Relaxed crystal structures

NiPd3Sb2 (Cmc21), relaxed in r2SCAN:
{"group": "Cmc2_1", "cell": {"a": 3.538, "b": 17.049, "c": 6.697}, "sites": [["Ni", "4a", 0, 0.1744, 0], ["Pd", "4a", 0, 0.088, 0.3776], ["Pd", "4a", 0, 0.3246, 0.1575], ["Pd", "4a", 0, 0.4537, 0.5589], ["Sb", "4a", 0, 0.0596, 0.7583], ["Sb", "4a", 0, 0.2945, 0.7586]]}

HoNiHg (Cmcm), relaxed in r2SCAN:
{"group": "Cmcm", "cell": {"a": 3.684, "b": 16.605, "c": 3.861}, "sites": [["Ho", "4c", 0, 0.0956, 0.25], ["Ni", "4c", 0, 0.4586, 0.25], ["Hg", "4c", 0, 0.2974, 0.25]]}

HoNiHg (P-62m), relaxed in r2SCAN:
{"group": "P-62m", "cell": {"a": 7.305, "c": 3.733}, "sites": [["Ho", "3g", 0.5979, 0, 0.5], ["Hg", "3f", 0.2618, 0, 0], ["Ni", "2c", "1/3", "2/3", 0], ["Ni", "1b", 0, 0, 0.5]]}

HoNiIn (P-62m), no spin, relaxed in r2SCAN:
{"group": "P-62m", "cell": {"a": 7.389, "c": 3.729}, "sites": [["Ho", "3g", 0.5892, 0, 0.5], ["In", "3f", 0.2547, 0, 0], ["Ni", "2c", "1/3", "2/3", 0], ["Ni", "1b", 0, 0, 0.5]]}

Ho6Ni6In6H (P-6), no spin, relaxed in r2SCAN:
{"group": "P-6", "cell": {"a": 7.346, "c": 7.593}, "sites": [["Ho", "3j", 0.5951, 0.0078, 0], ["Ho", "3k", 0.5848, -0.0072, 0.5], ["In", "6l", 0.2536, 0.0001, 0.2511], ["Ni", "2h", "1/3", "2/3", 0.2326], ["Ni", "2i", "2/3", "1/3", 0.2545], ["Ni", "1a", 0, 0, 0], ["Ni", "1b", 0, 0, 0.5], ["H", "1c", "1/3", "2/3", 0]]}

NiZnGa (Pnma), relaxed in r2SCAN:
{"group": "Pnma", "cell": {"a": 4.892, "b": 3.999, "c": 7.894}, "sites": [["Zn", "4c", 0.0802, 0.25, 0.1909], ["Ga", "4c", 0.1845, 0.25, 0.5396], ["Ni", "4c", 0.7166, 0.25, 0.6501]]}

CaNi9Si2 (I41/amd), relaxed in r2SCAN:
{"group": "I4_1/amd", "origin": 2, "cell": {"a": 9.682, "c": 6.128}, "sites": [["Ca", "4a", 0, 0.75, 0.125], ["Ni", "4b", 0, 0.25, 0.375], ["Ni", "32i", 0.1245, 0.0469, 0.1866], ["Si", "8d", 0, 0, 0.5]]}

Ca3Ni14Si (Cmmm), relaxed in r2SCAN:
{"group": "Cmmm", "cell": {"a": 4.936, "b": 8.354, "c": 11.662}, "sites": [["Ca", "2a", 0, 0, 0], ["Ca", "4k", 0, 0, 0.3262], ["Ni", "4i", 0, 0.3306, 0], ["Ni", "8n", 0, 0.3404, 0.335], ["Ni", "4f", 0.25, 0.25, 0.5], ["Ni", "4l", 0, 0.5, 0.1645], ["Ni", "8m", 0.25, 0.25, 0.1676], ["Si", "2c", 0.5, 0, 0.5]]}
